Relaxed structures from a DFT study of these cases:
- a Si dangling bond (backed by three N) with added S near the interface of SiO2 on Si3N4
- a Si dangling bond (backed by three N) near the interface of SiO2 on Si3N4

They can include metastable forms and reference structures, such as a clean host or a free molecule. Learned potentials proposed many of the starting structures, and made any amorphous part.

A periodic cell (H10N81O75SSi97, charge +1), relaxed in r2SCAN:
264
Lattice="11.3 0 0 0 11.3 0 0.0291 0.0511 25.4063" pbc="T T T"
O 6.297 10.157 0.132
Si 6.867 8.637 0.229
N 1.788 6.476 0.328
Si 3.21 9.742 0.298
O 10.501 10.6 0.319
O 8.996 5.902 0.363
N 10.715 7.875 0.417
Si 9.623 2.263 0.684
O 4.99 5.934 0.783
N 4.181 8.374 0.8
O 11.077 2.955 0.937
N 1.67 9.277 0.865
Si 1.148 2.024 1.053
Si 6.121 4.81 1.074
N 3.771 11.158 1.085
N 8.297 3.108 1.295
Si 3.475 3.838 1.317
Si 5.505 10.924 1.278
Si 10.006 6.626 1.395
N 6.263 1.05 1.624
O 2.55 2.549 1.672
N 5.084 3.524 1.724
N 9.258 0.877 1.828
N 6.624 7.978 1.816
Si 1.521 6.138 1.948
Si 10.615 11.134 1.879
N 11.199 5.514 1.994
Si 7.772 1.605 2.08
N 0.673 0.89 2.216
N 2.716 4.975 2.331
N 7.103 5.295 2.427
Si 5.024 8.424 2.355
Si 1.296 9.199 2.561
Si 5.514 2.17 2.726
Si 8.029 3.905 2.803
N 5.198 10.06 2.797
Si 7.389 6.939 2.936
N 9.145 7.122 2.889
H 10.263 9.058 2.929
N 10.976 9.778 2.853
Si 3.75 11.025 2.878
N 1.466 7.548 3.062
N 7.071 2.559 3.423
Si 10.974 4.621 3.443
H 3.626 6.869 3.431
N 2.375 10.187 3.508
N 4.299 1.273 3.633
N 0.874 3.435 3.739
N 9.487 3.853 3.742
N 4.391 7.483 3.664
Si 0.702 1.705 3.821
Si 2.378 4.251 3.841
H 9.717 1.874 4.075
N 10.457 1.301 4.447
Si 9.65 6.729 4.52
N 11.15 6 4.639
N 6.815 7.392 4.573
N 2.404 5.675 4.732
Si 1.328 6.925 4.704
N 1.946 1.149 4.906
N 3.424 3.529 4.993
Si 3.513 1.867 5.097
N 8.427 5.562 5.105
Si 5.227 7.207 5.131
Si 1.88 10.722 5.085
H 7.432 2.46 5.208
Si 9.029 4.035 5.458
N 0.313 10.42 5.671
Si 10.271 0.323 5.77
N 9.261 7.784 5.845
Si 7.776 6.853 5.909
N 8.076 2.714 5.973
Si 3.293 4.989 5.956
N 4.853 5.669 6.013
N 1.824 7.707 6.202
N 3.054 10.148 6.241
N 8.912 10.69 6.264
H 10.827 5.045 6.387
H 5.548 10.679 6.399
N 5.036 8.276 6.532
N 4.164 1.537 6.685
N 10.146 4.352 6.684
Si 3.327 8.523 6.779
Si 9.284 9.09 6.884
Si 4.277 11.132 6.952
N 10.719 0.868 7.314
N 2.255 5.17 7.373
Si 5.786 5.274 7.414
N 6.99 6.563 7.387
Si 0.351 10.657 7.37
Si 7.464 2.503 7.554
N 6.054 3.547 7.642
Si 1.796 6.795 7.721
N 7.668 9.174 7.727
Si 7.968 10.901 7.724
Si 6.302 8.143 7.803
N 6.796 0.878 7.918
N 10.751 9.308 7.96
N 1.626 0.231 8.141
Si 4.658 2.561 8.075
N 0.545 3.183 8.315
Si 10.218 3.837 8.266
N 3.136 7.681 8.314
Si 0.518 1.512 8.406
N 8.917 2.732 8.538
Si 1.935 4.076 8.641
N 4.225 10.846 8.692
N 4.895 5.536 8.836
N 3.246 3.096 8.885
N 0.553 6.963 8.941
Si 5.664 0.389 9.223
N 8.867 11.164 9.175
Si 0.241 8.629 9.298
Si 4.262 6.994 9.417
N 5.564 8.155 9.417
Si 2.601 10.984 9.414
Si 9.412 1.454 9.581
N 10.141 4.939 9.624
H 5.27 4.98 9.597
N 5.095 1.872 9.705
N 1.72 9.552 9.855
N 11.091 1.258 9.978
N 1.678 4.848 10.183
Si 0.221 5.776 10.207
H 9.543 4.544 10.343
N 6.463 10.649 10.303
Si 3.568 2.301 10.414
N 2.425 0.992 10.669
Si 5.792 9.161 10.746
Si 8.059 11.173 10.663
N 10.94 8.729 10.912
N 8.453 1.556 10.998
N 3.871 6.467 11.029
S 8.083 7.304 10.964
Si 0.676 0.854 11.371
Si 2.911 5.009 11.358
Si 1.232 9.224 11.461
N 3.67 3.476 11.714
Si 10.026 7.655 11.849
O 7.122 8.597 11.803
N 11.121 6.295 11.856
N 4.536 9.122 11.934
N 8.746 10.701 12.197
Si 3.791 7.586 12.325
N 0.999 10.675 12.285
N 2.066 7.999 12.39
Si 9.122 1.138 12.492
N 10.81 1.574 12.605
O 2.206 5.407 12.785
O 5.66 4.701 12.944
Si 1.149 6.623 12.945
Si 7.532 9.918 13.048
N 6.15 10.979 13.012
Si 4.56 3.506 13.24
Si 4.649 10.205 13.327
N 9.641 8.23 13.406
O 5.434 2.179 13.507
O 3.323 11.121 13.505
O 8.078 1.558 13.689
H 10.226 9.017 13.676
N 4.689 7.011 13.756
Si 1.756 10.747 13.807
Si 6.531 1.101 13.934
Si 6.047 5.922 13.937
O 7.485 6.761 13.941
Si 0.152 1.877 14.144
O 1.242 3.06 14.176
O 0.829 6.903 14.516
O 0.953 0.55 14.631
O 3.653 3.705 14.612
Si 8.44 7.928 14.606
O 1.603 9.415 14.678
N 7.583 9.424 14.68
N 4.86 9.506 14.9
O 10.292 2.184 15.201
O 6.245 5.125 15.341
Si 4.539 7.874 15.255
O 6.361 0.506 15.448
Si 2.286 3.271 15.42
Si 1.56 8.015 15.473
Si 6.268 10.174 15.662
O 3.071 7.571 15.834
O 9.152 7.776 16.031
O 2.453 1.855 16.245
O 5.677 7.376 16.323
O 1.563 4.354 16.441
Si 6.368 5.943 16.734
Si 10.265 1.99 16.804
O 10.538 5.778 16.827
O 0.835 8.242 16.882
O 8.762 1.563 17.139
O 0.101 0.945 17.255
O 7.862 6.075 17.349
Si 9.344 6.762 17.285
O 6.143 9.944 17.259
Si 1.708 0.887 17.38
Si 0.255 4.656 17.407
O 1.99 10.566 17.485
O 10.625 3.354 17.554
O 5.482 5.129 17.762
Si 1.231 9.251 18.11
O 4.69 2.787 18.369
Si 7.987 1.786 18.534
O 7.286 3.247 18.586
Si 5.838 10.769 18.639
O 6.851 0.692 18.676
O 2.267 1.574 18.738
O 9.712 7.472 18.701
O 11.099 9.696 18.728
O 4.384 0.16 18.771
Si 5.808 3.899 18.751
O 0.639 5.106 18.893
Si 3.834 1.645 19.142
O 2.107 8.391 19.193
Si 10.002 8.836 19.562
O 9.072 1.486 19.682
O 8.574 9.554 19.767
O 6.048 9.836 19.946
O 5.743 4.603 20.194
O 3.843 6.55 20.208
Si 0.757 4.972 20.504
Si 2.518 7.465 20.485
O 3.943 2.113 20.68
O 1.857 3.807 20.725
O 1.324 6.442 20.94
Si 7.393 9.837 20.861
Si 4.844 5.606 21.093
O 10.636 8.749 21.06
Si 8.987 0.994 21.225
O 10.663 4.547 21.275
Si 3.146 3.24 21.522
O 7.686 11.326 21.478
O 10.262 0.072 21.587
O 2.898 8.461 21.715
O 8.961 2.416 22.004
O 3.998 4.542 21.986
O 5.802 6.539 21.972
O 7.293 8.711 22.018
Si 10.859 9.975 22.134
Si 10.045 3.552 22.445
O 1.137 10.282 22.36
O 2.664 2.447 22.818
Si 6.819 7.403 22.875
O 11.281 2.669 22.979
Si 2.2 9.216 22.954
O 8.098 6.485 23.275
O 10.135 9.484 23.488
Si 1.399 2.927 23.671
O 9.333 4.323 23.687
O 1.442 4.611 23.733
O 1.276 8.157 23.775
O 3.669 6.549 23.989
O 3.228 9.838 24.054
Si 8.331 5.358 24.43
N 6.108 7.792 24.384
Si 2.532 5.504 24.561
H 9.525 1.827 24.72
O 1.489 1.871 24.901
O 6.915 4.766 25.012
Si 4.696 7.173 25.119
Si 9.958 9.281 25.076
O 3.349 4.241 25.175
O 8.439 8.895 25.338
Si 1.071 7.998 25.366

A periodic cell (H10N81O75SSi97, charge +2, net moment 1 μB), relaxed in r2SCAN:
264
Lattice="11.3 0 0 0 11.3 0 0.0291 0.0511 25.4063" pbc="T T T"
O 6.304 10.144 0.136
Si 6.875 8.626 0.227
N 1.799 6.474 0.324
Si 3.212 9.735 0.295
O 10.505 10.591 0.312
O 8.991 5.892 0.378
N 10.721 7.87 0.422
Si 9.64 2.244 0.665
O 4.989 5.937 0.795
N 4.188 8.368 0.807
O 11.076 2.956 0.947
N 1.672 9.272 0.866
Si 1.149 2.023 1.054
Si 6.109 4.802 1.063
N 3.77 11.148 1.09
N 8.296 3.077 1.251
Si 3.475 3.83 1.314
Si 5.5 10.907 1.273
Si 10.021 6.615 1.386
N 6.253 1.037 1.609
O 2.546 2.548 1.684
N 5.084 3.516 1.724
N 9.268 0.866 1.845
N 6.638 7.972 1.83
Si 1.543 6.142 1.941
Si 10.627 11.118 1.865
Si 7.766 1.58 2.046
N 11.216 5.521 1.991
N 0.663 0.894 2.225
N 2.727 4.974 2.332
N 7.109 5.271 2.419
Si 5.03 8.414 2.357
Si 1.307 9.196 2.559
Si 5.514 2.157 2.718
Si 8.031 3.874 2.744
N 5.202 10.049 2.802
Si 7.404 6.91 2.913
N 9.154 7.083 2.917
H 10.271 9.05 2.907
N 10.981 9.773 2.857
Si 3.755 11.017 2.88
N 1.487 7.548 3.06
N 7.085 2.541 3.396
Si 10.984 4.636 3.431
H 3.698 6.809 3.428
N 2.377 10.187 3.511
N 4.303 1.266 3.636
N 0.872 3.448 3.749
N 9.471 3.895 3.705
N 4.433 7.458 3.675
H 9.687 1.519 3.834
Si 0.698 1.716 3.824
Si 2.387 4.253 3.839
N 10.448 1.348 4.475
Si 9.697 6.762 4.542
N 11.177 6.006 4.648
N 6.867 7.239 4.597
N 2.431 5.678 4.73
Si 1.364 6.933 4.699
N 1.939 1.154 4.91
N 3.424 3.525 4.995
Si 3.514 1.862 5.097
Si 5.245 7.153 5.15
Si 1.882 10.723 5.085
H 7.406 2.397 5.197
N 8.542 5.535 5.283
Si 9.046 3.905 5.398
N 0.319 10.412 5.677
Si 10.28 0.32 5.768
N 9.275 7.8 5.865
N 8.047 2.666 5.96
Si 3.296 4.979 5.963
N 4.862 5.647 6.037
Si 7.815 6.86 5.988
N 1.841 7.718 6.192
N 3.067 10.155 6.237
H 10.89 4.947 6.286
N 8.914 10.696 6.265
H 5.553 10.674 6.42
N 5.064 8.265 6.514
N 10.174 4.301 6.621
N 4.168 1.54 6.685
Si 3.347 8.528 6.765
Si 9.302 9.113 6.91
Si 4.279 11.139 6.963
N 10.729 0.882 7.299
N 2.252 5.182 7.368
Si 5.786 5.269 7.448
N 6.994 6.565 7.431
Si 0.364 10.668 7.373
Si 7.446 2.494 7.558
N 6.052 3.547 7.651
Si 1.806 6.813 7.716
N 7.677 9.179 7.733
Si 7.967 10.913 7.731
Si 6.306 8.155 7.826
N 6.788 0.88 7.923
N 10.757 9.325 7.968
N 1.63 0.249 8.143
Si 4.645 2.562 8.08
N 0.526 3.211 8.268
Si 10.201 3.853 8.266
N 3.155 7.691 8.299
Si 0.517 1.527 8.397
N 8.909 2.747 8.521
Si 1.929 4.095 8.638
N 4.221 10.854 8.698
N 3.227 3.096 8.878
N 4.89 5.538 8.858
N 0.565 6.982 8.934
Si 5.657 0.397 9.235
N 8.872 11.185 9.174
Si 0.249 8.645 9.307
Si 4.259 7.005 9.429
N 5.56 8.169 9.425
Si 2.598 10.997 9.424
Si 9.409 1.477 9.587
H 5.255 4.986 9.627
N 10.129 4.975 9.583
N 5.084 1.882 9.705
N 1.722 9.563 9.856
N 11.096 1.303 9.97
N 1.658 4.848 10.177
Si 0.213 5.797 10.199
H 9.474 4.636 10.281
N 6.467 10.657 10.3
Si 3.558 2.315 10.421
N 2.418 1.006 10.67
Si 8.06 11.188 10.668
Si 5.787 9.175 10.761
N 10.938 8.746 10.91
N 8.45 1.575 10.995
N 3.849 6.481 11.029
S 8.073 7.332 10.968
Si 0.669 0.876 11.378
Si 2.895 5.019 11.36
Si 1.229 9.239 11.467
N 3.66 3.491 11.711
N 11.106 6.31 11.842
O 7.118 8.611 11.806
Si 10.017 7.679 11.85
N 4.527 9.135 11.936
N 8.742 10.721 12.199
Si 3.781 7.599 12.333
N 0.994 10.694 12.281
N 2.055 8.009 12.389
Si 9.116 1.16 12.498
N 10.805 1.594 12.602
O 2.182 5.415 12.779
O 5.648 4.716 12.939
Si 1.133 6.635 12.946
N 6.145 10.991 13.01
Si 7.532 9.939 13.061
Si 4.552 3.521 13.246
Si 4.643 10.217 13.336
N 9.633 8.249 13.406
O 5.422 2.19 13.5
O 3.315 11.129 13.504
O 8.066 1.577 13.686
H 10.224 9.028 13.686
N 4.677 7.023 13.755
Si 1.748 10.759 13.811
Si 6.519 1.115 13.937
Si 6.04 5.934 13.938
O 7.474 6.779 13.935
Si 0.143 1.893 14.149
O 1.235 3.073 14.179
O 0.812 6.915 14.512
O 0.94 0.562 14.627
O 3.642 3.719 14.61
Si 8.432 7.938 14.61
O 1.585 9.423 14.671
N 7.581 9.439 14.687
N 4.857 9.515 14.904
O 10.278 2.19 15.199
O 6.24 5.135 15.338
Si 4.529 7.883 15.259
O 6.351 0.518 15.448
Si 2.279 3.279 15.426
Si 1.546 8.025 15.473
Si 6.263 10.185 15.671
O 3.058 7.582 15.827
O 9.149 7.779 16.028
O 2.449 1.859 16.241
O 5.667 7.381 16.323
O 1.556 4.359 16.447
Si 6.361 5.948 16.736
Si 10.255 1.992 16.805
O 10.534 5.783 16.829
O 0.824 8.251 16.882
O 8.756 1.556 17.143
O 0.098 0.951 17.249
O 7.855 6.084 17.348
Si 9.339 6.767 17.285
O 6.14 9.952 17.265
Si 1.704 0.892 17.38
Si 0.245 4.658 17.412
O 1.986 10.57 17.482
O 10.613 3.358 17.553
O 5.477 5.129 17.76
Si 1.226 9.258 18.111
O 4.687 2.785 18.367
Si 7.982 1.787 18.538
O 7.283 3.249 18.583
Si 5.832 10.772 18.649
O 6.844 0.695 18.691
O 2.263 1.58 18.737
Si 5.804 3.899 18.747
O 9.707 7.479 18.7
O 11.095 9.706 18.73
O 4.377 0.159 18.777
O 0.627 5.104 18.901
Si 3.83 1.646 19.141
O 2.101 8.393 19.191
Si 10 8.841 19.56
O 9.066 1.491 19.69
O 8.572 9.558 19.775
O 6.043 9.834 19.953
O 5.737 4.601 20.192
O 3.844 6.554 20.21
Si 0.751 4.973 20.508
Si 2.515 7.466 20.48
O 3.94 2.115 20.68
O 1.846 3.804 20.737
O 1.324 6.441 20.944
Si 7.389 9.838 20.864
Si 4.84 5.604 21.091
O 10.639 8.751 21.058
Si 8.979 0.995 21.229
O 10.66 4.55 21.289
Si 3.143 3.24 21.521
O 7.682 11.325 21.489
O 10.257 0.077 21.597
O 2.895 8.463 21.713
O 8.955 2.415 22.016
O 3.991 4.545 21.989
O 5.803 6.528 21.98
O 7.292 8.709 22.024
Si 10.857 9.977 22.129
Si 10.042 3.548 22.448
O 1.133 10.286 22.372
O 2.667 2.445 22.823
Si 6.823 7.397 22.869
Si 2.198 9.216 22.948
O 11.276 2.662 22.988
O 8.105 6.484 23.284
O 10.13 9.474 23.484
Si 1.398 2.919 23.666
O 9.338 4.31 23.707
O 1.439 4.604 23.743
O 1.275 8.155 23.774
O 3.676 6.544 23.988
O 3.231 9.826 24.057
Si 8.333 5.352 24.429
N 6.117 7.779 24.391
Si 2.538 5.497 24.552
H 9.564 1.77 24.715
O 1.488 1.868 24.907
O 6.913 4.766 25.014
Si 4.699 7.169 25.116
Si 9.961 9.271 25.065
O 3.358 4.238 25.175
Si 1.077 7.993 25.361
O 8.449 8.886 25.36

A periodic cell (H10N81O75SSi97, charge +3), relaxed in r2SCAN:
264
Lattice="11.3 0 0 0 11.3 0 0.0291 0.0511 25.4063" pbc="T T T"
O 6.292 10.14 0.118
Si 6.886 8.63 0.218
N 1.806 6.466 0.319
Si 3.212 9.731 0.271
O 10.541 10.59 0.31
O 8.986 5.899 0.379
N 10.727 7.871 0.419
Si 9.643 2.25 0.649
O 4.999 5.943 0.802
N 4.186 8.364 0.788
O 11.081 2.955 0.946
N 1.688 9.257 0.868
Si 1.154 2.025 1.044
Si 6.117 4.801 1.061
N 3.775 11.142 1.087
N 8.304 3.081 1.258
Si 3.482 3.828 1.31
Si 5.511 10.919 1.254
Si 10.02 6.619 1.381
N 6.263 1.037 1.614
O 2.555 2.543 1.678
N 5.091 3.515 1.727
N 9.273 0.863 1.824
N 6.633 7.982 1.831
Si 1.542 6.134 1.934
Si 10.636 11.125 1.861
Si 7.781 1.584 2.047
N 11.214 5.522 1.992
N 0.678 0.893 2.219
N 2.731 4.97 2.331
Si 5.02 8.4 2.342
N 7.11 5.274 2.423
Si 1.312 9.189 2.559
Si 5.525 2.164 2.72
Si 8.038 3.879 2.752
N 5.183 10.048 2.77
Si 7.406 6.91 2.912
N 9.152 7.093 2.912
H 10.276 9.056 2.915
N 10.992 9.774 2.852
Si 3.747 11.039 2.881
N 1.492 7.544 3.06
N 7.093 2.54 3.4
Si 10.984 4.633 3.431
H 3.672 6.822 3.422
N 2.383 10.188 3.507
N 4.31 1.267 3.635
N 0.874 3.446 3.746
N 9.476 3.889 3.715
N 4.419 7.458 3.666
Si 0.704 1.715 3.813
Si 2.388 4.251 3.836
H 9.681 1.652 3.907
N 10.458 1.329 4.459
Si 9.686 6.755 4.541
N 11.172 6.005 4.647
N 6.849 7.262 4.593
N 2.426 5.676 4.732
Si 1.354 6.928 4.698
N 1.946 1.152 4.902
N 3.426 3.524 4.996
Si 3.518 1.862 5.1
Si 5.232 7.145 5.138
Si 1.883 10.726 5.082
H 7.413 2.42 5.198
N 8.528 5.55 5.259
Si 9.046 3.939 5.414
N 0.318 10.416 5.67
Si 10.275 0.32 5.761
N 9.264 7.812 5.852
N 8.055 2.682 5.962
Si 3.288 4.975 5.963
N 4.855 5.65 6.036
Si 7.81 6.861 5.978
N 1.832 7.715 6.194
N 3.066 10.154 6.232
H 10.9 4.946 6.308
N 8.913 10.703 6.272
H 5.549 10.649 6.428
N 5.046 8.242 6.522
N 10.199 4.277 6.63
N 4.174 1.534 6.683
Si 3.326 8.531 6.766
Si 9.296 9.113 6.907
Si 4.279 11.135 6.968
N 10.735 0.883 7.289
N 2.246 5.18 7.37
Si 5.787 5.268 7.449
N 6.991 6.567 7.425
Si 0.362 10.664 7.368
Si 7.448 2.497 7.555
N 6.049 3.547 7.646
Si 1.791 6.81 7.719
N 7.673 9.182 7.732
Si 7.967 10.916 7.738
Si 6.314 8.149 7.844
N 6.789 0.881 7.924
N 10.753 9.326 7.965
N 1.627 0.24 8.142
Si 4.648 2.56 8.083
N 0.523 3.206 8.29
Si 10.194 3.854 8.274
N 3.148 7.692 8.302
Si 0.514 1.517 8.402
N 8.904 2.747 8.525
Si 1.935 4.097 8.648
N 4.219 10.852 8.699
N 3.227 3.095 8.877
N 4.884 5.542 8.853
N 0.556 6.98 8.933
Si 5.656 0.394 9.24
N 8.871 11.191 9.181
Si 0.241 8.643 9.31
Si 4.26 7.005 9.44
N 5.557 8.169 9.429
Si 2.598 10.996 9.427
Si 9.398 1.486 9.601
H 5.236 4.979 9.62
N 10.128 4.971 9.59
N 5.082 1.88 9.704
N 1.724 9.554 9.851
N 11.092 1.299 9.968
N 1.658 4.851 10.179
Si 0.209 5.797 10.208
H 9.461 4.649 10.285
N 6.469 10.653 10.298
Si 3.559 2.315 10.427
N 2.412 1.008 10.665
Si 8.057 11.188 10.681
Si 5.789 9.174 10.774
N 10.938 8.747 10.911
N 8.444 1.577 11.006
N 3.848 6.479 11.033
S 8.073 7.334 10.97
Si 0.667 0.873 11.389
Si 2.895 5.016 11.37
Si 1.232 9.232 11.471
N 3.661 3.49 11.712
N 11.104 6.313 11.843
O 7.12 8.609 11.806
Si 10.014 7.681 11.858
N 4.524 9.134 11.937
N 8.744 10.72 12.204
Si 3.783 7.597 12.342
N 1.002 10.691 12.277
N 2.054 8.002 12.384
Si 9.116 1.16 12.51
N 10.807 1.595 12.6
O 2.177 5.41 12.782
O 5.645 4.717 12.938
Si 1.131 6.632 12.953
N 6.148 10.989 13.009
Si 7.535 9.939 13.074
Si 4.556 3.52 13.254
Si 4.645 10.217 13.342
N 9.628 8.252 13.41
O 5.425 2.187 13.494
O 3.317 11.133 13.499
O 8.067 1.574 13.694
H 10.226 9.021 13.701
N 4.675 7.021 13.758
Si 1.753 10.758 13.816
Si 6.518 1.113 13.944
Si 6.04 5.932 13.942
O 7.471 6.78 13.931
Si 0.146 1.893 14.153
O 1.242 3.068 14.175
O 0.809 6.917 14.514
O 0.934 0.555 14.623
O 3.644 3.717 14.612
Si 8.428 7.934 14.617
O 1.596 9.417 14.664
N 7.579 9.437 14.695
N 4.856 9.513 14.905
O 10.277 2.191 15.197
O 6.241 5.132 15.339
Si 4.528 7.881 15.265
Si 2.28 3.276 15.43
O 6.345 0.514 15.45
Si 1.547 8.024 15.479
Si 6.259 10.182 15.68
O 3.057 7.577 15.831
O 9.15 7.774 16.03
O 2.447 1.853 16.238
O 5.671 7.379 16.32
O 1.555 4.356 16.445
Si 6.363 5.945 16.739
Si 10.253 1.99 16.806
O 10.537 5.783 16.831
O 0.819 8.255 16.881
O 8.753 1.553 17.14
O 0.096 0.948 17.244
O 7.856 6.08 17.349
Si 9.34 6.762 17.289
O 6.134 9.947 17.27
Si 1.701 0.891 17.382
Si 0.246 4.654 17.413
O 1.986 10.57 17.482
O 10.612 3.356 17.553
O 5.472 5.131 17.762
Si 1.224 9.26 18.112
O 4.682 2.786 18.361
Si 7.977 1.786 18.535
O 7.279 3.248 18.576
O 6.842 0.692 18.691
O 2.259 1.583 18.737
Si 5.801 3.896 18.743
O 9.705 7.478 18.702
O 11.095 9.707 18.734
Si 5.826 10.772 18.652
O 4.371 0.159 18.776
O 0.631 5.101 18.901
Si 3.827 1.647 19.137
O 2.1 8.391 19.188
Si 9.996 8.841 19.558
O 9.061 1.495 19.689
O 8.569 9.561 19.774
O 6.037 9.835 19.958
O 5.736 4.595 20.192
O 3.847 6.554 20.209
Si 0.753 4.973 20.507
Si 2.517 7.463 20.472
O 3.943 2.116 20.676
O 1.843 3.801 20.745
O 1.328 6.441 20.946
Si 7.386 9.843 20.86
Si 4.841 5.599 21.086
O 10.632 8.752 21.06
Si 8.972 1 21.226
O 10.661 4.553 21.293
Si 3.147 3.238 21.517
O 7.678 11.328 21.491
O 10.25 0.083 21.601
O 2.899 8.465 21.706
O 8.95 2.419 22.018
O 3.99 4.546 21.991
O 5.804 6.523 21.983
O 7.293 8.714 22.026
Si 10.849 9.981 22.122
Si 10.042 3.547 22.443
O 1.126 10.29 22.371
O 2.675 2.44 22.822
Si 6.83 7.395 22.853
Si 2.196 9.221 22.93
O 11.273 2.656 22.987
O 8.11 6.488 23.285
O 10.128 9.474 23.484
Si 1.399 2.908 23.654
O 9.345 4.309 23.712
O 1.442 4.592 23.749
O 1.286 8.156 23.77
O 3.683 6.537 23.983
O 3.229 9.838 24.044
Si 8.338 5.351 24.424
N 6.131 7.773 24.392
Si 2.545 5.486 24.542
H 9.561 1.783 24.699
O 1.493 1.86 24.901
O 6.917 4.764 25.014
Si 4.71 7.153 25.101
Si 9.973 9.279 25.063
O 3.376 4.24 25.174
Si 1.079 7.979 25.349
O 8.461 8.913 25.394
